Relaxed structures from a DFT study of the aqueous equilibrium [Ag(H2O)4]⁺ + C5H7O2⁻ ⇌ [Ag(C5H7O2)(H2O)2] + 2 H2O; ligand, in any protonation state: acetylacetonate

They can include metastable forms and fragments. Learned potentials proposed many of the starting structures.

A dissolved species (1 Ag, 5 C, 9 H and 3 O atoms, singlet), relaxed in B3LYP-D4 in a continuum of water:
18
pbc="F F F"
Ag 1.359 0.836 0.469
C -1.586 1.394 -1.428
C -1.007 0.088 -0.916
O -0.883 -0.862 -1.711
C -0.679 0.04 0.51
C -0.537 -1.2 1.281
C -0.106 -2.485 0.614
O -0.782 -1.205 2.502
H -1.407 2.238 -0.748
H -2.676 1.262 -1.54
H -1.175 1.619 -2.424
H -1.158 0.837 1.092
H 0.221 -3.205 1.377
H 0.688 -2.319 -0.126
H -0.968 -2.909 0.073
O 3.425 1.626 0.486
H 3.788 1.74 -0.408
H 3.484 2.504 0.898

A dissolved species (1 Ag, 5 C, 9 H and 3 O atoms, singlet), relaxed in B3LYP-D4 in a continuum of water:
18
pbc="F F F"
Ag 1.273 0.969 0.401
C -1.643 1.155 -1.597
C -0.984 -0.063 -0.976
O -0.765 -1.054 -1.697
C -0.695 0.016 0.456
C -0.475 -1.149 1.32
C 0.069 -2.442 0.759
O -0.748 -1.084 2.534
H -1.564 2.052 -0.969
H -2.712 0.925 -1.746
H -1.205 1.351 -2.588
H -1.253 0.811 0.968
H 0.422 -3.081 1.579
H 0.873 -2.268 0.031
H -0.741 -2.964 0.223
O 3.278 1.902 0.36
H 3.338 2.637 -0.274
H 3.532 2.286 1.216

A dissolved species with 12 outer waters (1 Ag, 5 C, 33 H and 15 O atoms, singlet), relaxed in B3LYP-D4 in a continuum of water:
54
pbc="F F F"
Ag -1.371 0.339 0.636
C -3.425 -0.078 -2.256
C -2.458 -1.013 -1.564
O -1.523 -1.507 -2.254
C -2.683 -1.302 -0.171
C -2.112 -2.413 0.574
C -0.906 -3.167 0.074
O -2.638 -2.762 1.658
H -4.135 0.391 -1.563
H -3.986 -0.658 -3.008
H -2.863 0.699 -2.797
H -3.645 -0.959 0.224
H -0.55 -3.853 0.853
H -0.101 -2.488 -0.229
H -1.189 -3.745 -0.82
O -0.364 2.338 0.94
H 0.21 2.417 0.133
H 0.279 2.174 1.683
O 1.464 1.9 2.892
H 2.211 1.852 2.247
H 1.475 2.806 3.285
O 0.31 -0.573 2.292
H 0.631 0.195 2.804
H -0.053 -1.244 2.919
O -0.822 -2.623 3.72
H -1.519 -2.794 3.043
H -1.306 -2.38 4.524
O 1.63 -0.688 -4.569
H 0.67 -0.825 -4.776
H 2.063 -1.52 -4.813
O 1.292 2.217 -1.177
H 1.136 1.3 -1.526
H 1.266 2.81 -1.942
O 2.25 -1.082 0.434
H 1.819 -0.884 -0.432
H 1.535 -0.969 1.106
O 3.231 1.519 0.794
H 2.689 1.929 0.088
H 3.02 0.561 0.698
O -1.075 -1.014 -4.862
H -1.322 -1.148 -3.908
H -1.515 -0.192 -5.126
O -0.943 4.825 2.034
H -0.819 3.984 1.535
H -0.815 5.529 1.38
O 1.131 4.47 3.833
H 0.414 4.703 3.194
H 1.855 5.083 3.634
O 0.997 -0.376 -1.916
H 0.104 -0.785 -1.946
H 1.354 -0.514 -2.827
O 2.767 -3.788 0.387
H 3.728 -3.885 0.457
H 2.611 -2.812 0.406

A dissolved species with 12 outer waters (1 Ag, 5 C, 37 H and 17 O atoms, singlet), relaxed in B3LYP-D4 in a continuum of water:
60
pbc="F F F"
Ag -1.333 2.43 -0.333
C -4.412 2.879 -2.203
C -3.574 1.679 -1.822
O -3.157 0.926 -2.732
C -3.319 1.474 -0.404
C -3.105 0.179 0.226
C -2.968 -1.093 -0.567
O -3.074 0.101 1.482
H -4.434 3.644 -1.416
H -5.445 2.526 -2.366
H -4.051 3.311 -3.147
H -3.821 2.183 0.264
H -3.246 -1.946 0.066
H -1.92 -1.221 -0.875
H -3.573 -1.074 -1.481
O 0.715 3.243 -0.23
H 1.072 2.772 0.555
H 1.156 2.837 -1.022
O -0.535 0.113 -2.56
H 0.057 0.87 -2.746
H -1.471 0.413 -2.653
O 0.633 -0.286 -0.101
H 0.071 -0.154 -0.898
H 1.552 -0.165 -0.437
O 3.801 1.429 1.396
H 4.045 0.541 1.755
H 2.883 1.566 1.704
O 1.617 1.948 -2.447
H 2.259 1.296 -2.076
H 2.099 2.437 -3.131
O 0.984 1.437 1.975
H 0.761 0.816 1.238
H 0.111 1.648 2.386
O 1.721 -0.978 3.385
H 1.198 -1.577 2.801
H 1.505 -0.086 3.041
O 1.49 -3.677 -0.667
H 0.975 -3.395 0.121
H 1.034 -3.251 -1.431
O 0.259 -2.426 1.513
H 0.314 -1.642 0.912
H -0.655 -2.41 1.886
O 3.203 0.238 -1.026
H 3.525 -0.686 -0.902
H 3.485 0.726 -0.214
O 4.226 -1.189 2.216
H 3.347 -1.204 2.667
H 4.081 -1.651 1.361
O 0.221 -2.52 -2.858
H 0.765 -2.583 -3.658
H -0.034 -1.569 -2.797
O -2.25 -2.217 2.651
H -2.592 -1.378 2.248
H -2.138 -2.017 3.593
O 3.826 -2.347 -0.34
H 4.543 -2.882 -0.712
H 2.992 -2.877 -0.475
O -1.566 1.896 2.95
H -1.682 1.652 3.881
H -2.169 1.293 2.452
